Relaxed structures from a DFT study of Mg on Cd's site at the I2 stacking fault on (0001) in CdS (P63mc)

They can include metastable forms and reference structures, such as a clean host or a free molecule. Learned potentials proposed many of the starting structures, and made any amorphous part.

A guest at one site (Cd95MgS96), relaxed in r2SCAN:
192
Lattice="12.4917 -7.2121 0 0 14.4242 0 -2.082 -1.202 27.0713" pbc="T T T"
S 6.247 -3.607 2.546
S 10.41 -3.606 2.546
S 0.001 0 2.543
S 4.164 0 2.545
S 8.328 0 2.545
S 2.082 3.606 2.545
S 6.246 3.606 2.545
S 10.411 3.606 2.547
S 0 7.213 2.546
S 4.165 7.212 2.545
S 8.329 7.213 2.547
S 2.082 10.818 2.546
Cd 10.412 -6.01 3.382
Cd 4.165 -2.404 3.38
Cd 8.328 -2.403 3.382
Cd 2.082 1.202 3.38
Cd 6.246 1.202 3.38
Cd 10.409 1.202 3.383
Cd 0.001 4.808 3.38
Cd 4.164 4.808 3.38
Cd 8.328 4.808 3.38
Cd 2.083 8.413 3.382
Cd 6.246 8.414 3.382
Cd 0.001 12.022 3.382
S 10.414 -6.011 5.932
S 4.165 -2.403 5.93
S 8.327 -2.401 5.932
S 2.083 1.202 5.929
S 6.245 1.202 5.929
S 10.407 1.201 5.933
S 0.001 4.808 5.93
S 4.164 4.807 5.929
S 8.327 4.808 5.93
S 2.085 8.411 5.932
S 6.244 8.412 5.933
S 0.001 12.023 5.932
Cd 6.246 -3.607 6.764
Cd 10.409 -3.605 6.763
Cd 0.005 0.002 6.774
Cd 4.164 0.001 6.767
Cd 8.324 0.002 6.774
Cd 2.083 3.605 6.766
Cd 6.245 3.605 6.766
Cd 10.411 3.607 6.763
Cd 0 7.212 6.763
Cd 4.164 7.207 6.774
Cd 8.329 7.212 6.763
Cd 2.083 10.817 6.763
S 6.245 -3.611 9.313
S 10.407 -3.604 9.313
S 0.012 0.006 9.325
S 4.164 -0.001 9.316
S 8.316 0.006 9.325
S 2.082 3.606 9.316
S 6.246 3.606 9.316
S 10.413 3.609 9.313
S -0.004 7.213 9.313
S 4.164 7.198 9.325
S 8.332 7.214 9.313
S 2.083 10.813 9.313
Cd 10.413 -6.008 10.146
Cd 4.164 -2.406 10.143
Cd 8.324 -2.403 10.147
Cd 10.406 1.204 10.146
Cd -0.001 4.809 10.144
Cd 8.33 4.809 10.143
Cd 2.081 8.41 10.147
Cd 6.246 8.41 10.147
Cd 0.004 12.021 10.146
Cd 2.092 1.208 10.17
Cd 6.236 1.207 10.169
Cd 4.164 4.796 10.17
S 10.421 -6.005 12.697
S 4.164 -2.404 12.693
S 8.317 -2.397 12.697
S 2.15 1.241 12.724
S 6.177 1.241 12.723
S 10.397 1.207 12.696
S 4.164 4.729 12.724
S -0.001 4.808 12.693
S 8.328 4.808 12.693
S 2.082 8.401 12.697
S 6.244 8.401 12.697
S 0.01 12.027 12.697
Cd 8.327 -4.808 13.527
Cd 2.09 -1.181 13.526
Cd 6.237 -1.181 13.526
Cd 10.408 -1.201 13.528
Cd 0.023 2.4 13.526
Mg 4.164 2.404 13.535
Cd 8.304 2.4 13.526
Cd 2.096 5.992 13.526
Cd 6.231 5.992 13.526
Cd 10.411 6.011 13.527
Cd -0.001 9.616 13.526
Cd 4.163 9.615 13.528
S 4.162 2.402 15.997
S 8.327 -4.809 16.077
S 2.081 -1.2 16.077
S 6.245 -1.2 16.077
S 10.41 -1.203 16.077
S 0.001 2.402 16.077
S 8.323 2.402 16.076
S 2.084 6.007 16.077
S 6.242 6.007 16.077
S 10.407 6.009 16.077
S -0.002 9.615 16.076
S 4.163 9.617 16.078
Cd 6.245 -3.605 16.913
Cd 10.41 -3.608 16.913
Cd -0.003 -0.002 16.915
Cd 4.163 0.016 16.899
Cd 8.328 -0.001 16.916
Cd 2.096 3.596 16.899
Cd 6.229 3.596 16.899
Cd 10.406 3.604 16.913
Cd 0.002 7.21 16.913
Cd 4.163 7.213 16.916
Cd 8.324 7.21 16.914
Cd 2.08 10.82 16.913
S 4.164 0.006 19.45
S 2.087 3.603 19.45
S 6.239 3.603 19.45
S 6.246 -3.605 19.463
S 10.41 -3.606 19.463
S 0 0 19.464
S 8.328 0 19.464
S 10.408 3.606 19.463
S 0.001 7.212 19.463
S 4.164 7.213 19.464
S 8.327 7.211 19.463
S 2.082 10.819 19.463
Cd 8.328 -4.808 20.297
Cd 2.085 -1.2 20.292
Cd 6.243 -1.199 20.293
Cd 10.411 -1.202 20.298
Cd 0.004 2.406 20.292
Cd 4.163 2.404 20.302
Cd 8.323 2.406 20.293
Cd 2.083 6.006 20.293
Cd 6.245 6.006 20.292
Cd 10.409 6.01 20.298
Cd -0.001 9.616 20.297
Cd 4.164 9.617 20.298
S 8.328 -4.808 22.847
S 2.084 -1.201 22.843
S 6.245 -1.201 22.843
S 10.41 -1.202 22.848
S 0.002 2.406 22.843
S 4.165 2.405 22.849
S 8.327 2.405 22.843
S 2.083 6.009 22.843
S 6.246 6.009 22.843
S 10.41 6.01 22.848
S 0 9.616 22.847
S 4.164 9.617 22.848
Cd 6.246 -3.604 23.681
Cd 10.411 -3.606 23.681
Cd 0.002 0.001 23.679
Cd 4.165 0 23.683
Cd 8.327 0.001 23.679
Cd 2.082 3.607 23.683
Cd 6.247 3.607 23.684
Cd 10.409 3.606 23.681
Cd 0.002 7.212 23.681
Cd 4.165 7.211 23.68
Cd 8.327 7.212 23.681
Cd 2.082 10.819 23.681
S 6.246 -3.606 26.231
S 10.41 -3.606 26.231
S 0.001 0 26.229
S 4.165 0 26.232
S 8.328 0.001 26.23
S 2.082 3.606 26.232
S 6.247 3.607 26.233
S 10.41 3.606 26.231
S 0.001 7.212 26.231
S 4.165 7.212 26.23
S 8.328 7.212 26.231
S 2.082 10.818 26.231
Cd 4.165 -4.808 27.067
Cd 8.328 -4.808 27.067
Cd -2.081 -1.202 27.064
Cd 2.082 -1.202 27.066
Cd 6.247 -1.202 27.066
Cd 0 2.404 27.066
Cd 4.164 2.404 27.067
Cd 8.329 2.404 27.068
Cd -2.082 6.01 27.067
Cd 2.083 6.011 27.066
Cd 6.246 6.011 27.069
Cd 0 9.616 27.067

A guest at one site (Cd95MgS96), relaxed in r2SCAN:
192
Lattice="12.4917 -7.2121 0 0 14.4242 0 -2.082 -1.202 27.0713" pbc="T T T"
Cd 6.246 -3.606 -0.001
Cd 10.411 -3.607 0
Cd 8.328 0 -0.001
Cd 6.245 3.605 0.001
Cd 10.411 3.606 -0.001
Cd 0 7.211 -0.001
Cd 4.164 7.212 -0.001
Cd 8.329 7.213 -0.001
Cd 2.082 10.819 0
S 6.245 -3.605 2.549
S 0 0 2.543
S 4.165 0 2.544
S 8.327 0.001 2.549
S 2.083 3.607 2.544
S 10.413 3.607 2.549
S 0 7.21 2.549
S 4.165 7.21 2.549
S 8.33 7.214 2.549
S 10.412 -3.607 2.55
S 6.245 3.605 2.551
S 2.083 10.82 2.55
Cd 10.414 -6.011 3.387
Cd 4.164 -2.401 3.387
Cd 8.329 -2.404 3.38
Cd 2.082 1.202 3.374
Cd 6.243 1.201 3.388
Cd 10.411 1.202 3.383
Cd 0.003 4.806 3.387
Cd 4.162 4.806 3.388
Cd 8.329 4.808 3.38
Cd 2.083 8.414 3.38
Cd 6.247 8.414 3.383
Cd 0.001 12.024 3.387
S 10.417 -6.014 5.938
S 4.165 -2.396 5.938
S 8.329 -2.405 5.93
S 2.082 1.202 5.921
S 6.239 1.198 5.938
S 10.41 1.202 5.933
S 0.008 4.804 5.938
S 4.157 4.804 5.938
S 8.327 4.807 5.93
S 2.083 8.415 5.93
S 6.246 8.414 5.933
S 0 12.028 5.938
Cd 6.246 -3.605 6.765
Cd 10.411 -3.607 6.764
Cd 0.009 0.005 6.787
Cd 4.155 0.005 6.786
Cd 8.327 -0.001 6.765
Cd 2.082 3.595 6.787
Cd 6.245 3.605 6.764
Cd 10.41 3.608 6.765
Cd 0.002 7.211 6.765
Cd 4.163 7.211 6.765
Cd 8.33 7.212 6.765
Cd 2.082 10.82 6.764
S 6.237 -3.598 9.315
S 10.41 -3.606 9.313
S 0.067 0.038 9.339
S 4.098 0.038 9.339
S 8.317 0.004 9.315
S 2.082 3.529 9.339
S 6.246 3.606 9.312
S 10.419 3.613 9.315
S 0.002 7.2 9.314
S 4.163 7.2 9.315
S 8.339 7.216 9.315
S 2.082 10.818 9.312
Cd 10.432 -6.014 10.14
Cd 4.157 -2.383 10.139
Cd 8.328 -2.404 10.144
Mg 2.082 1.202 10.138
Cd 6.224 1.198 10.139
Cd 10.41 1.202 10.139
Cd 0.015 4.791 10.14
Cd 4.15 4.791 10.139
Cd 8.329 4.808 10.144
Cd 2.082 8.413 10.143
Cd 6.246 8.414 10.139
Cd 0.008 12.041 10.139
S 2.082 1.202 12.604
S 10.413 -6.012 12.691
S 4.164 -2.4 12.69
S 8.33 -2.405 12.693
S 6.243 1.2 12.69
S 10.41 1.202 12.69
S 0.004 4.806 12.691
S 4.161 4.806 12.69
S 8.327 4.807 12.693
S 2.082 8.416 12.693
S 6.246 8.414 12.69
S 0 12.024 12.691
Cd 8.331 -4.811 13.526
Cd 2.082 -1.183 13.509
Cd 6.248 -1.203 13.529
Cd 10.413 -1.203 13.526
Cd 0.017 2.394 13.509
Cd 4.148 2.395 13.509
Cd 8.326 2.401 13.526
Cd 2.083 6.012 13.529
Cd 6.243 6.009 13.526
Cd 10.409 6.009 13.529
Cd 0 9.619 13.526
Cd 4.165 9.62 13.526
S 8.33 -4.81 16.077
S 2.082 -1.195 16.06
S 6.247 -1.203 16.078
S 10.412 -1.203 16.076
S 0.007 2.4 16.061
S 4.158 2.4 16.06
S 8.326 2.402 16.076
S 2.083 6.011 16.079
S 6.244 6.009 16.076
S 10.409 6.009 16.079
S 0 9.618 16.076
S 4.165 9.618 16.076
Cd 6.248 -3.607 16.916
Cd 10.417 -3.61 16.907
Cd 0.001 0 16.912
Cd 4.164 0 16.912
Cd 8.33 -0.002 16.916
Cd 2.083 3.605 16.912
Cd 6.24 3.602 16.907
Cd 10.408 3.605 16.916
Cd 0.001 7.214 16.915
Cd 4.164 7.215 16.916
Cd 8.326 7.21 16.916
Cd 2.082 10.826 16.907
S 6.247 -3.606 19.465
S 10.412 -3.607 19.458
S 0.001 0 19.461
S 4.164 0 19.461
S 8.329 -0.001 19.465
S 2.083 3.605 19.461
S 6.244 3.605 19.458
S 10.409 3.605 19.465
S 0 7.212 19.465
S 4.164 7.213 19.465
S 8.327 7.211 19.465
S 2.082 10.82 19.458
Cd 8.33 -4.808 20.297
Cd 2.083 -1.202 20.298
Cd 6.246 -1.202 20.298
Cd 10.411 -1.204 20.298
Cd 0.001 2.404 20.298
Cd 4.164 2.404 20.299
Cd 8.326 2.404 20.298
Cd 2.082 6.009 20.298
Cd 6.245 6.007 20.298
Cd 10.411 6.01 20.297
Cd 0.002 9.617 20.297
Cd 4.163 9.618 20.298
S 8.328 -4.808 22.847
S 2.083 -1.202 22.848
S 6.246 -1.202 22.848
S 10.41 -1.202 22.848
S 0.001 2.404 22.848
S 4.165 2.404 22.848
S 8.327 2.404 22.848
S 2.082 6.01 22.848
S 6.246 6.009 22.848
S 10.41 6.01 22.847
S 0.001 9.616 22.847
S 4.164 9.616 22.848
Cd 6.246 -3.606 23.685
Cd 10.41 -3.606 23.684
Cd 0 0 23.682
Cd 4.165 0 23.683
Cd 8.328 0 23.684
Cd 2.083 3.606 23.683
Cd 6.246 3.606 23.687
Cd 10.41 3.605 23.682
Cd 0 7.212 23.685
Cd 4.164 7.212 23.684
Cd 8.328 7.212 23.682
Cd 2.082 10.818 23.684
S 6.247 -3.606 26.235
S 10.409 -3.606 26.233
S 0 0 26.232
S 4.165 0.001 26.233
S 8.328 0 26.234
S 2.083 3.606 26.233
S 6.246 3.606 26.236
S 10.41 3.605 26.232
S 0 7.212 26.235
S 4.164 7.212 26.234
S 8.327 7.213 26.232
S 2.082 10.817 26.233
Cd 2.083 -1.202 27.066
Cd 0 2.405 27.066
Cd -2.083 13.222 27.065

A guest at one site (Cd95MgS96), relaxed in r2SCAN:
192
Lattice="12.4917 -7.2121 0 0 14.4242 0 -2.082 -1.202 27.0713" pbc="T T T"
S 6.246 -3.606 2.542
S 10.41 -3.606 2.542
S 0 0 2.545
S 4.165 0 2.544
S 8.328 0 2.544
S 2.083 3.606 2.544
S 6.246 3.606 2.542
S 10.411 3.606 2.543
S 0.001 7.211 2.543
S 4.165 7.212 2.544
S 8.329 7.213 2.543
S 2.082 10.818 2.542
Cd 10.41 -6.01 3.379
Cd 4.164 -2.405 3.379
Cd 8.328 -2.405 3.378
Cd 2.083 1.202 3.379
Cd 6.247 1.203 3.38
Cd 10.411 1.202 3.378
Cd 0 4.808 3.379
Cd 4.165 4.808 3.38
Cd 8.329 4.808 3.377
Cd 2.082 8.414 3.378
Cd 6.247 8.414 3.378
Cd 0.001 12.02 3.379
S 10.41 -6.01 5.929
S 4.164 -2.404 5.928
S 8.328 -2.405 5.928
S 2.083 1.202 5.929
S 6.246 1.203 5.929
S 10.412 1.202 5.928
S 0 4.807 5.928
S 4.165 4.807 5.929
S 8.329 4.808 5.927
S 2.081 8.414 5.928
S 6.247 8.415 5.928
S 0.001 12.02 5.929
Cd 6.245 -3.605 6.766
Cd 10.41 -3.606 6.765
Cd 0 0 6.764
Cd 4.164 0 6.765
Cd 8.329 0 6.76
Cd 2.082 3.606 6.765
Cd 6.249 3.607 6.766
Cd 10.41 3.606 6.765
Cd 0.001 7.21 6.765
Cd 4.164 7.212 6.76
Cd 8.328 7.212 6.765
Cd 2.082 10.818 6.765
S 6.241 -3.603 9.316
S 10.41 -3.607 9.315
S 0.001 0 9.314
S 4.164 0.001 9.315
S 8.329 0 9.31
S 2.083 3.606 9.315
S 6.252 3.609 9.316
S 10.411 3.606 9.315
S 0.001 7.206 9.316
S 4.164 7.212 9.31
S 8.328 7.213 9.315
S 2.082 10.818 9.315
Cd 10.411 -6.011 10.149
Cd 8.326 -2.404 10.145
Cd 2.082 1.202 10.149
Cd 6.248 1.203 10.144
Cd 10.411 1.2 10.144
Cd 4.167 4.809 10.144
Cd 2.082 8.412 10.144
Cd 6.245 8.416 10.144
Cd 0.001 12.021 10.149
Cd 4.159 -2.401 10.156
Cd 0.001 4.802 10.156
Cd 8.334 4.811 10.156
S 10.41 -6.01 12.7
S 4.153 -2.397 12.708
S 8.324 -2.402 12.695
S 2.083 1.202 12.7
S 6.25 1.205 12.695
S 10.411 1.197 12.695
S 0.001 4.794 12.708
S 4.169 4.81 12.695
S 8.34 4.815 12.708
S 2.082 8.409 12.695
S 6.243 8.417 12.695
S 0 12.02 12.7
Cd 8.326 -4.807 13.529
Cd 6.243 -1.199 13.533
Cd 10.41 -1.206 13.533
Cd 4.167 2.405 13.529
Cd 8.332 2.406 13.533
Cd 2.083 6.006 13.533
Cd 6.25 6.013 13.533
Cd 0.001 9.613 13.529
Cd 4.16 9.618 13.533
Cd 2.072 -1.197 13.557
Cd 0.001 2.392 13.557
Cd 10.42 6.016 13.557
S 8.327 -4.807 16.079
S 2.014 -1.163 16.111
S 6.234 -1.196 16.083
S 10.411 -1.216 16.083
S 0 2.325 16.111
S 4.165 2.405 16.078
S 8.339 2.411 16.083
S 2.082 5.997 16.083
S 6.258 6.016 16.083
S 10.478 6.049 16.111
S 0 9.614 16.078
S 4.153 9.623 16.083
Cd 6.244 -3.605 16.915
Cd 10.424 -3.625 16.914
Mg 0 0 16.925
Cd 4.141 -0.002 16.914
Cd 8.328 0 16.914
Cd 2.069 3.587 16.914
Cd 6.248 3.607 16.915
Cd 10.419 3.627 16.914
Cd 0 7.209 16.915
Cd 4.164 7.212 16.914
Cd 8.351 7.21 16.913
Cd 2.073 10.839 16.914
S 0 0 19.387
S 6.246 -3.606 19.464
S 10.412 -3.609 19.464
S 4.161 -0.001 19.464
S 8.328 0 19.464
S 2.081 3.604 19.464
S 6.247 3.606 19.464
S 10.411 3.609 19.463
S 0 7.211 19.464
S 4.165 7.212 19.464
S 8.331 7.211 19.463
S 2.081 10.821 19.464
Cd 8.328 -4.808 20.296
Cd 2.067 -1.193 20.284
Cd 6.245 -1.201 20.297
Cd 10.411 -1.204 20.297
Cd 0.001 2.387 20.284
Cd 4.164 2.404 20.296
Cd 8.33 2.405 20.297
Cd 2.082 6.008 20.297
Cd 6.248 6.011 20.297
Cd 10.425 6.019 20.284
Cd 0 9.616 20.296
Cd 4.163 9.617 20.297
S 8.328 -4.808 22.845
S 2.077 -1.199 22.834
S 6.246 -1.202 22.846
S 10.411 -1.203 22.846
S 0.001 2.398 22.834
S 4.164 2.404 22.845
S 8.329 2.404 22.846
S 2.082 6.009 22.846
S 6.247 6.01 22.846
S 10.416 6.013 22.834
S 0 9.616 22.845
S 4.164 9.617 22.846
Cd 6.246 -3.606 23.681
Cd 10.413 -3.609 23.676
Cd 0.001 0 23.686
Cd 4.161 -0.001 23.676
Cd 8.328 0 23.681
Cd 2.079 3.604 23.676
Cd 6.246 3.606 23.681
Cd 10.411 3.61 23.676
Cd 0.001 7.212 23.681
Cd 4.164 7.212 23.681
Cd 8.332 7.211 23.675
Cd 2.082 10.822 23.676
S 6.247 -3.606 26.231
S 10.412 -3.607 26.226
S 0 0 26.233
S 4.163 -0.001 26.227
S 8.328 0 26.23
S 2.081 3.605 26.227
S 6.246 3.606 26.231
S 10.41 3.608 26.226
S 0.001 7.212 26.231
S 4.164 7.212 26.23
S 8.33 7.211 26.226
S 2.082 10.82 26.226
Cd 4.163 -4.808 27.064
Cd 8.33 -4.809 27.063
Cd -2.082 -1.203 27.067
Cd 2.083 -1.203 27.067
Cd 6.245 -1.202 27.065
Cd 0.001 2.405 27.067
Cd 4.163 2.403 27.063
Cd 8.329 2.404 27.064
Cd -2.081 6.009 27.064
Cd 2.083 6.009 27.065
Cd 6.247 6.011 27.064
Cd 0 9.617 27.063

A guest at one site (Cd95MgS96), relaxed in r2SCAN:
192
Lattice="12.4917 -7.2121 0 0 14.4242 0 -2.082 -1.202 27.0713" pbc="T T T"
S 6.246 -3.605 2.542
S 10.411 -3.606 2.54
S 0.007 0.004 2.528
S 4.159 0.004 2.528
S 8.328 0.001 2.541
S 2.083 3.6 2.528
S 6.246 3.606 2.54
S 10.411 3.607 2.542
S 0.001 7.212 2.542
S 4.164 7.212 2.541
S 8.329 7.213 2.541
S 2.083 10.818 2.54
Cd 10.415 -6.011 3.37
Cd 4.164 -2.399 3.371
Cd 8.329 -2.404 3.376
Cd 2.083 1.202 3.381
Cd 6.242 1.201 3.371
Cd 10.41 1.202 3.376
Cd 0.004 4.806 3.37
Cd 4.161 4.805 3.37
Cd 8.328 4.808 3.376
Cd 2.083 8.415 3.376
Cd 6.247 8.414 3.376
Cd 0.002 12.025 3.37
S 10.412 -6.011 5.921
S 4.165 -2.402 5.921
S 8.329 -2.404 5.925
S 2.083 1.203 5.928
S 6.245 1.201 5.921
S 10.41 1.202 5.926
S 0.002 4.808 5.921
S 4.163 4.808 5.921
S 8.328 4.808 5.925
S 2.083 8.415 5.926
S 6.246 8.414 5.926
S 0.001 12.022 5.921
Cd 6.246 -3.605 6.759
Cd 10.412 -3.606 6.758
Cd 0 0 6.761
Cd 4.166 0 6.762
Cd 8.327 0.001 6.76
Cd 2.083 3.608 6.762
Cd 6.245 3.605 6.758
Cd 10.411 3.607 6.759
Cd 0.001 7.211 6.759
Cd 4.164 7.211 6.76
Cd 8.329 7.213 6.759
Cd 2.083 10.82 6.758
S 6.247 -3.606 9.309
S 10.411 -3.605 9.308
S 0.001 0 9.311
S 4.165 0 9.311
S 8.328 0.001 9.31
S 2.083 3.607 9.311
S 6.246 3.606 9.308
S 10.411 3.606 9.309
S 0.001 7.213 9.309
S 4.165 7.212 9.31
S 8.328 7.213 9.309
S 2.083 10.818 9.308
Cd 10.41 -6.009 10.143
Cd 4.165 -2.405 10.144
Cd 8.329 -2.404 10.144
Cd 2.083 1.202 10.143
Cd 6.247 1.203 10.146
Cd 10.411 1.202 10.144
Cd 0 4.809 10.143
Cd 4.165 4.808 10.146
Cd 8.328 4.808 10.141
Cd 2.083 8.414 10.144
Cd 6.247 8.414 10.144
Cd 0.001 12.02 10.143
S 10.41 -6.009 12.693
S 4.166 -2.405 12.694
S 8.328 -2.404 12.695
S 2.083 1.202 12.694
S 6.247 1.203 12.697
S 10.411 1.202 12.695
S 0 4.81 12.694
S 4.165 4.808 12.697
S 8.327 4.808 12.693
S 2.082 8.414 12.695
S 6.247 8.415 12.695
S 0.001 12.02 12.693
Cd 8.329 -4.808 13.535
Cd 2.083 -1.202 13.529
Cd 6.246 -1.201 13.533
Cd 10.41 -1.202 13.533
Cd 0.001 2.405 13.529
Cd 4.164 2.404 13.536
Cd 8.33 2.405 13.533
Cd 2.083 6.01 13.533
Cd 6.247 6.011 13.533
Cd 10.41 6.01 13.528
Cd 0.001 9.617 13.535
Cd 4.164 9.616 13.533
S 8.33 -4.809 16.086
S 2.083 -1.202 16.079
S 6.245 -1.201 16.084
S 10.41 -1.204 16.084
S 0 2.405 16.079
S 4.163 2.403 16.087
S 8.33 2.405 16.084
S 2.083 6.008 16.084
S 6.248 6.011 16.084
S 10.41 6.01 16.078
S 0.001 9.618 16.086
S 4.163 9.617 16.084
Cd 6.246 -3.606 16.92
Cd 10.413 -3.608 16.927
Cd 0 0 16.913
Cd 4.161 -0.002 16.926
Cd 8.328 0 16.922
Cd 2.079 3.604 16.927
Cd 6.247 3.606 16.92
Cd 10.411 3.61 16.926
Cd 0 7.212 16.919
Cd 4.164 7.212 16.922
Cd 8.332 7.211 16.926
Cd 2.082 10.821 16.927
S 6.247 -3.607 19.469
S 10.417 -3.61 19.477
S 0 0 19.461
S 4.157 -0.005 19.477
S 8.328 0 19.472
S 2.075 3.602 19.477
S 6.245 3.605 19.469
S 10.41 3.614 19.477
S 0 7.213 19.469
S 4.164 7.212 19.472
S 8.335 7.207 19.476
S 2.082 10.827 19.477
Cd 8.329 -4.809 20.301
Cd 2.073 -1.197 20.326
Cd 6.245 -1.202 20.304
Cd 10.411 -1.203 20.304
Cd 0 2.393 20.325
Cd 4.163 2.403 20.301
Cd 8.329 2.405 20.304
Cd 2.081 6.009 20.304
Cd 6.248 6.01 20.304
Cd 10.419 6.015 20.326
Cd 0 9.617 20.301
Cd 4.164 9.617 20.304
S 8.327 -4.808 22.85
S 4.165 2.405 22.85
S 0 9.615 22.85
S 2.015 -1.164 22.879
S 6.235 -1.197 22.853
S 10.411 -1.214 22.853
S 0 2.327 22.878
S 8.338 2.411 22.853
S 2.081 5.998 22.853
S 6.257 6.015 22.853
S 10.476 6.049 22.879
S 4.154 9.624 22.853
Cd 6.245 -3.606 23.683
Cd 10.424 -3.623 23.679
Mg 0 0 23.683
Cd 4.142 -0.003 23.679
Cd 8.328 0 23.68
Cd 2.068 3.588 23.679
Cd 6.248 3.606 23.683
Cd 10.419 3.626 23.679
Cd 0 7.211 23.683
Cd 4.164 7.212 23.68
Cd 8.35 7.209 23.679
Cd 2.074 10.839 23.68
S 0 0 26.147
S 6.246 -3.606 26.231
S 10.412 -3.608 26.23
S 4.161 -0.001 26.229
S 8.328 0 26.23
S 2.08 3.604 26.229
S 6.247 3.606 26.231
S 10.411 3.609 26.23
S 0 7.212 26.231
S 4.164 7.212 26.23
S 8.331 7.211 26.23
S 2.082 10.821 26.23
Cd -2.065 -1.192 27.049
Cd 2.066 -1.192 27.049
Cd 0 2.385 27.049
Cd 4.163 -4.807 27.063
Cd 8.328 -4.808 27.062
Cd 6.244 -1.201 27.063
Cd 4.164 2.404 27.062
Cd 8.33 2.405 27.063
Cd -2.081 6.008 27.063
Cd 2.082 6.008 27.063
Cd 6.248 6.011 27.063
Cd 0 9.617 27.062
